Relaxed structures from a DFT study of F on O's site next to a vacancy of In in In2O3 (Ia-3)

They can include metastable forms and reference structures, such as a clean host or a free molecule. Learned potentials proposed many of the starting structures, and made any amorphous part.

A periodic cell (FIn63O95, charge -2), relaxed in HSE06:
159
Lattice="-10.1395 0 10.1395 -10.1395 0 -10.1395 0 -10.1395 -10.1395" pbc="T T T"
In -10.48 -10.138 -17.748
O -8.956 -9.032 -16.761
O -11.703 -8.936 -16.33
In -10.14 -7.607 -15.55
In -7.604 -9.807 -15.21
O -13.623 -8.938 -14.115
O -9.04 -8.583 -14.002
O -11.255 -6.651 -14.009
O -6.273 -9.025 -13.645
In -4.73 -10.135 -12.678
In -12.676 -7.606 -12.661
In -7.591 -7.605 -12.687
In -10.481 -5.063 -12.683
O -8.92 -6.163 -11.736
O -11.331 -9.029 -11.619
O -14.097 -8.572 -11.405
O -8.564 -8.94 -11.262
O -3.96 -8.577 -11.323
O -6.191 -6.636 -11.326
O -11.671 -6.269 -11.262
O -11.256 -3.508 -11.343
In -10.099 -7.563 -10.537
In -12.734 -9.823 -10.126
In -2.535 -9.794 -10.141
In -7.599 -5.404 -10.14
In -12.69 -4.724 -10.139
In -15.168 -7.623 -9.763
In -5.064 -7.598 -9.799
In -10.139 -2.538 -9.804
O -13.828 -6.136 -9.217
O -16.84 -8.948 -9.017
O -6.626 -8.937 -9.039
F -11.043 -8.671 -8.96
O -9.033 -6.643 -8.974
O -3.504 -6.255 -9.016
O -8.57 -3.883 -9.019
O -11.695 -1.178 -9.031
O -1.117 -8.571 -8.943
O -14.084 -3.419 -8.947
O -14.112 -9.182 -8.753
O -3.872 -9.013 -8.577
O -6.256 -6.175 -8.585
O -11.323 -3.933 -8.6
O -8.952 -1.121 -8.578
O -16.471 -6.194 -8.549
In -15.539 -10.134 -7.621
In -5.41 -10.132 -7.605
In -17.75 -7.611 -7.599
In -7.59 -7.597 -7.613
In -2.532 -7.601 -7.606
In -14.823 -5.121 -7.638
In -9.808 -5.066 -7.588
In -4.725 -5.068 -7.599
In -12.666 -2.524 -7.613
In -7.604 -2.534 -7.604
O -8.874 -9.024 -6.677
O -16.387 -3.945 -6.664
O -1.198 -6.177 -6.631
O -6.253 -3.951 -6.637
O -14.002 -1.073 -6.643
O -11.203 -6.023 -6.457
O -16.341 -8.601 -6.26
O -6.146 -8.567 -6.275
O -3.95 -6.636 -6.263
O -8.999 -3.478 -6.253
O -11.24 -1.552 -6.26
O -18.724 -6.27 -6.171
O -8.49 -6.264 -6.213
O -3.512 -3.889 -6.178
O -13.608 -3.805 -6.197
O -6.635 -1.201 -6.187
O -14.267 -6.444 -6.14
O -11.502 -9.103 -6.029
In -10.189 -7.58 -5.451
In -15.187 -2.546 -5.444
In -5.071 -2.533 -5.408
In -7.602 -9.775 -5.088
In -12.697 -5.449 -5.126
In -2.538 -5.419 -5.066
In -17.709 -4.729 -5.094
In -7.599 -4.729 -5.073
In -12.671 -0.342 -5.079
In -15.204 -7.59 -4.746
In -5.063 -7.604 -4.722
In -10.152 -2.556 -4.723
O -13.665 -8.95 -3.941
O -9.008 -8.552 -3.896
O -16.795 -6.258 -3.938
O -6.62 -6.26 -3.947
O -11.721 -3.88 -3.945
O -1.567 -3.895 -3.949
O -16.313 -3.498 -3.886
O -6.188 -3.507 -3.87
O -14.095 -1.562 -3.888
O -3.955 -1.568 -3.872
O -8.578 -1.2 -3.943
O -11.261 -6.663 -3.812
O -6.258 -9.026 -3.518
O -3.87 -6.182 -3.5
O -19.075 -3.954 -3.51
O -8.949 -3.962 -3.496
O -11.336 -1.103 -3.497
O -14.013 -6.194 -3.428
In -9.797 -10.122 -2.565
In -12.682 -2.552 -2.551
In -17.737 -2.526 -2.551
In -14.861 0 -2.553
In -12.681 -7.604 -2.529
In -7.608 -7.602 -2.539
In -15.55 -5.073 -2.539
In -10.503 -5.087 -2.543
In -5.415 -5.086 -2.508
In -7.609 -2.545 -2.529
In -2.537 -2.533 -2.535
In -9.803 -0.005 -2.522
O -11.337 -9.031 -1.562
O -8.949 -6.181 -1.559
O -14.023 -3.952 -1.551
O -3.883 -3.93 -1.594
O -16.403 -1.109 -1.577
O -6.271 -1.114 -1.568
O -6.198 -6.66 -1.191
O -11.254 -3.495 -1.189
O -19.162 -1.568 -1.205
O -9.026 -1.559 -1.18
O -8.587 -8.95 -1.132
O -11.708 -6.265 -1.078
O -16.778 -3.872 -1.126
O -6.641 -3.878 -1.105
O -13.64 -1.221 -1.14
O -3.505 -1.182 -1.121
In -10.143 -7.602 -0.347
In -15.214 -2.528 -0.348
In -5.068 -2.529 -0.344
In -7.599 -5.436 0.016
In -12.673 -4.719 0.001
In -17.75 -0.341 -0.004
In -7.612 -0.341 0.012
In -10.148 -2.525 0.359
O -8.581 -3.875 1.109
O -11.691 -1.154 1.149
O -9.064 -6.636 1.207
O -14.098 -3.498 1.196
O -16.346 -1.588 1.183
O -6.197 -1.547 1.186
O -11.341 -3.948 1.568
O -8.952 -1.126 1.589
In -9.796 -5.066 2.536
In -12.692 -2.535 2.538
In -7.588 -2.545 2.53
In -10.467 -0.062 2.667
O -14.017 -1.129 3.52
O -9.005 -3.515 3.876
O -11.272 -1.688 3.89
O -6.626 -1.191 3.952
In -12.671 -0.335 5.079
In -10.132 -2.557 5.426
O -8.57 -1.187 6.17
O -11.324 -1.144 6.655

A periodic cell (FIn63O95, charge -2), relaxed in DD-r2SCAN (23.2% exact exchange):
159
Lattice="-10.079 0 10.079 -10.079 0 -10.079 0 -10.079 -10.079" pbc="T T T"
In -10.418 -10.077 -17.641
O -8.902 -8.98 -16.659
O -11.635 -8.881 -16.229
In -10.081 -7.562 -15.455
In -7.562 -9.751 -15.116
O -13.542 -8.882 -14.031
O -8.991 -8.531 -13.914
O -11.186 -6.611 -13.922
O -6.24 -8.976 -13.56
In -4.704 -10.076 -12.6
In -12.603 -7.559 -12.584
In -7.548 -7.561 -12.609
In -10.417 -5.032 -12.608
O -8.866 -6.124 -11.663
O -11.266 -8.976 -11.552
O -14.018 -8.52 -11.335
O -3.94 -8.527 -11.257
O -6.152 -6.597 -11.26
O -11.185 -3.486 -11.278
O -8.515 -8.885 -11.19
O -11.602 -6.232 -11.192
In -10.042 -7.518 -10.471
In -12.655 -9.761 -10.063
In -2.521 -9.737 -10.079
In -7.554 -5.371 -10.079
In -12.612 -4.695 -10.078
In -15.081 -7.58 -9.702
In -5.034 -7.553 -9.74
In -10.078 -2.521 -9.747
O -13.744 -6.103 -9.166
O -16.74 -8.891 -8.963
O -6.587 -8.882 -8.988
O -3.484 -6.22 -8.963
O -8.519 -3.857 -8.968
O -11.626 -1.174 -8.979
F -10.978 -8.626 -8.909
O -1.109 -8.52 -8.887
O -8.984 -6.604 -8.916
O -14.002 -3.401 -8.889
O -14.024 -9.131 -8.694
O -3.848 -8.962 -8.524
O -16.375 -6.152 -8.496
O -6.222 -6.135 -8.533
O -11.257 -3.91 -8.549
O -8.897 -1.11 -8.526
In -15.448 -10.073 -7.57
In -5.377 -10.073 -7.56
In -7.545 -7.552 -7.568
In -2.518 -7.556 -7.559
In -14.734 -5.088 -7.595
In -4.699 -5.038 -7.552
In -12.588 -2.51 -7.565
In -7.559 -2.519 -7.557
In -17.645 -7.564 -7.55
In -9.75 -5.035 -7.544
O -8.822 -8.973 -6.639
O -1.194 -6.138 -6.59
O -16.291 -3.924 -6.625
O -6.22 -3.931 -6.596
O -13.916 -1.065 -6.603
O -11.142 -5.983 -6.42
O -16.245 -8.55 -6.22
O -6.108 -8.515 -6.239
O -3.93 -6.597 -6.227
O -8.442 -6.23 -6.171
O -13.526 -3.781 -6.154
O -8.949 -3.459 -6.217
O -11.17 -1.543 -6.223
O -14.19 -6.407 -6.106
O -18.614 -6.233 -6.129
O -3.492 -3.863 -6.138
O -6.598 -1.197 -6.144
O -11.437 -9.044 -5.992
In -10.128 -7.532 -5.419
In -15.097 -2.53 -5.411
In -5.043 -2.52 -5.373
In -7.558 -9.717 -5.058
In -12.626 -5.419 -5.093
In -17.602 -4.701 -5.064
In -2.524 -5.385 -5.034
In -7.556 -4.702 -5.04
In -12.597 -0.339 -5.047
In -5.034 -7.559 -4.693
In -15.115 -7.548 -4.715
In -10.094 -2.543 -4.695
O -13.585 -8.897 -3.917
O -8.957 -8.5 -3.872
O -16.696 -6.224 -3.916
O -6.582 -6.225 -3.924
O -11.654 -3.858 -3.923
O -1.558 -3.869 -3.928
O -16.213 -3.477 -3.86
O -14.015 -1.552 -3.861
O -8.53 -1.196 -3.921
O -11.19 -6.625 -3.787
O -6.15 -3.487 -3.842
O -3.937 -1.56 -3.845
O -6.224 -8.975 -3.496
O -3.846 -6.141 -3.477
O -18.958 -3.934 -3.49
O -8.896 -3.942 -3.474
O -11.273 -1.096 -3.474
O -13.927 -6.156 -3.407
In -9.741 -10.061 -2.551
In -12.605 -7.562 -2.513
In -7.563 -7.557 -2.523
In -10.441 -5.058 -2.527
In -5.383 -5.056 -2.489
In -15.458 -5.043 -2.524
In -17.631 -2.51 -2.536
In -12.609 -2.538 -2.535
In -7.566 -2.531 -2.512
In -2.523 -2.518 -2.52
In -14.774 0.001 -2.535
In -9.747 -0.006 -2.505
O -11.272 -8.982 -1.552
O -3.858 -3.909 -1.582
O -16.308 -1.1 -1.566
O -6.238 -1.106 -1.557
O -8.895 -6.142 -1.548
O -13.939 -3.931 -1.541
O -6.16 -6.622 -1.183
O -11.186 -3.476 -1.183
O -19.05 -1.557 -1.201
O -8.977 -1.551 -1.175
O -8.536 -8.894 -1.122
O -11.64 -6.232 -1.068
O -6.603 -3.854 -1.093
O -16.679 -3.845 -1.117
O -13.558 -1.214 -1.128
O -3.485 -1.178 -1.11
In -10.082 -7.558 -0.343
In -15.124 -2.511 -0.344
In -5.039 -2.515 -0.34
In -7.555 -5.403 0.018
In -12.599 -4.693 0.002
In -17.644 -0.337 -0.003
In -7.569 -0.339 0.013
In -10.09 -2.51 0.357
O -8.532 -3.85 1.1
O -11.623 -1.151 1.139
O -9.013 -6.598 1.204
O -14.019 -3.478 1.192
O -16.246 -1.577 1.18
O -6.158 -1.539 1.182
O -11.278 -3.928 1.56
O -8.898 -1.116 1.58
In -9.74 -5.035 2.522
In -12.619 -2.519 2.522
In -7.544 -2.53 2.515
In -10.408 -0.06 2.649
O -13.935 -1.122 3.501
O -8.954 -3.493 3.851
O -11.205 -1.677 3.865
O -6.587 -1.185 3.932
In -12.599 -0.333 5.048
In -10.072 -2.54 5.393
O -8.519 -1.182 6.13
O -11.261 -1.134 6.614

A periodic cell (FIn63O95, charge -2), relaxed in r2SCAN:
159
Lattice="-10.1569 0 10.1569 -10.1569 0 -10.1569 0 -10.1569 -10.1569" pbc="T T T"
In -10.499 -10.155 -17.778
O -8.972 -9.047 -16.79
O -11.727 -8.952 -16.356
In -10.159 -7.621 -15.576
In -7.619 -9.825 -15.233
O -13.646 -8.953 -14.136
O -9.058 -8.596 -14.024
O -11.274 -6.663 -14.031
O -6.286 -9.043 -13.665
In -4.739 -10.153 -12.698
In -12.699 -7.619 -12.68
In -7.606 -7.619 -12.707
In -10.498 -5.072 -12.704
O -8.936 -6.173 -11.755
O -11.352 -9.045 -11.641
O -14.124 -8.584 -11.417
O -11.274 -3.512 -11.363
O -8.58 -8.955 -11.278
O -3.968 -8.591 -11.343
O -6.201 -6.649 -11.346
O -11.694 -6.279 -11.28
In -10.121 -7.578 -10.551
In -2.54 -9.811 -10.157
In -7.614 -5.414 -10.157
In -12.711 -4.732 -10.155
In -12.755 -9.832 -10.137
In -15.196 -7.636 -9.773
In -5.073 -7.611 -9.815
In -10.156 -2.541 -9.821
O -13.838 -6.157 -9.225
O -6.64 -8.952 -9.055
O -16.868 -8.961 -9.032
F -11.075 -8.682 -8.973
O -1.119 -8.584 -8.957
O -9.051 -6.657 -8.985
O -3.509 -6.267 -9.031
O -8.584 -3.889 -9.035
O -14.11 -3.428 -8.959
O -11.718 -1.182 -9.047
O -14.127 -9.19 -8.748
O -3.879 -9.03 -8.588
O -16.496 -6.203 -8.56
O -6.269 -6.184 -8.598
O -11.344 -3.939 -8.612
O -8.967 -1.121 -8.591
In -14.845 -5.129 -7.651
In -15.567 -10.151 -7.631
In -5.42 -10.15 -7.618
In -17.781 -7.623 -7.609
In -7.604 -7.61 -7.627
In -2.537 -7.614 -7.617
In -9.827 -5.074 -7.601
In -4.735 -5.077 -7.611
In -12.687 -2.529 -7.624
In -7.618 -2.538 -7.616
O -8.895 -9.039 -6.691
O -16.415 -3.954 -6.677
O -14.026 -1.076 -6.655
O -1.201 -6.187 -6.643
O -6.267 -3.96 -6.648
O -11.235 -6.04 -6.482
O -16.372 -8.614 -6.268
O -6.159 -8.58 -6.285
O -3.959 -6.65 -6.273
O -9.018 -3.484 -6.264
O -11.259 -1.556 -6.27
O -14.288 -6.47 -6.16
O -18.756 -6.28 -6.179
O -8.508 -6.277 -6.221
O -3.518 -3.895 -6.187
O -13.63 -3.816 -6.204
O -6.65 -1.205 -6.195
O -11.538 -9.107 -6.048
In -10.207 -7.591 -5.464
In -15.214 -2.551 -5.453
In -5.082 -2.539 -5.416
In -7.617 -9.791 -5.097
In -12.722 -5.464 -5.133
In -2.544 -5.428 -5.073
In -17.74 -4.737 -5.102
In -7.614 -4.738 -5.079
In -12.694 -0.343 -5.086
In -15.232 -7.605 -4.753
In -5.073 -7.618 -4.728
In -10.171 -2.561 -4.73
O -6.635 -6.272 -3.954
O -11.745 -3.89 -3.954
O -1.571 -3.9 -3.957
O -13.688 -8.966 -3.947
O -9.027 -8.565 -3.904
O -16.826 -6.27 -3.946
O -16.34 -3.502 -3.891
O -6.198 -3.513 -3.873
O -14.122 -1.566 -3.893
O -3.965 -1.573 -3.876
O -8.595 -1.204 -3.949
O -11.28 -6.677 -3.822
O -6.27 -9.043 -3.521
O -3.877 -6.191 -3.502
O -19.106 -3.963 -3.515
O -8.966 -3.971 -3.5
O -11.359 -1.106 -3.5
O -14.036 -6.204 -3.436
In -9.815 -10.139 -2.57
In -12.706 -2.557 -2.554
In -17.768 -2.53 -2.555
In -14.886 0.001 -2.553
In -12.703 -7.619 -2.533
In -7.621 -7.615 -2.543
In -15.578 -5.082 -2.543
In -10.523 -5.097 -2.547
In -5.425 -5.095 -2.509
In -7.624 -2.551 -2.531
In -2.542 -2.538 -2.539
In -9.822 -0.006 -2.524
O -11.358 -9.049 -1.565
O -8.965 -6.191 -1.563
O -14.048 -3.961 -1.555
O -3.889 -3.938 -1.596
O -16.433 -1.109 -1.58
O -6.284 -1.115 -1.571
O -6.208 -6.674 -1.189
O -11.274 -3.501 -1.191
O -19.197 -1.571 -1.208
O -9.044 -1.565 -1.182
O -8.601 -8.964 -1.131
O -11.731 -6.278 -1.08
O -16.81 -3.877 -1.127
O -6.655 -3.885 -1.103
O -13.661 -1.221 -1.137
O -3.511 -1.186 -1.12
In -10.16 -7.616 -0.346
In -15.241 -2.531 -0.348
In -5.078 -2.535 -0.344
In -7.612 -5.446 0.018
In -12.696 -4.728 0.002
In -17.781 -0.341 -0.003
In -7.627 -0.342 0.013
In -10.168 -2.529 0.36
O -8.596 -3.881 1.111
O -11.715 -1.157 1.15
O -9.08 -6.65 1.211
O -14.126 -3.504 1.199
O -16.373 -1.59 1.187
O -6.207 -1.553 1.19
O -11.364 -3.956 1.573
O -8.969 -1.124 1.593
In -9.814 -5.074 2.541
In -12.717 -2.539 2.542
In -7.603 -2.549 2.535
In -10.491 -0.058 2.669
O -14.044 -1.132 3.526
O -9.023 -3.518 3.883
O -11.294 -1.689 3.897
O -6.64 -1.193 3.96
In -12.695 -0.335 5.086
In -10.151 -2.56 5.435
O -8.584 -1.19 6.179
O -11.346 -1.144 6.667
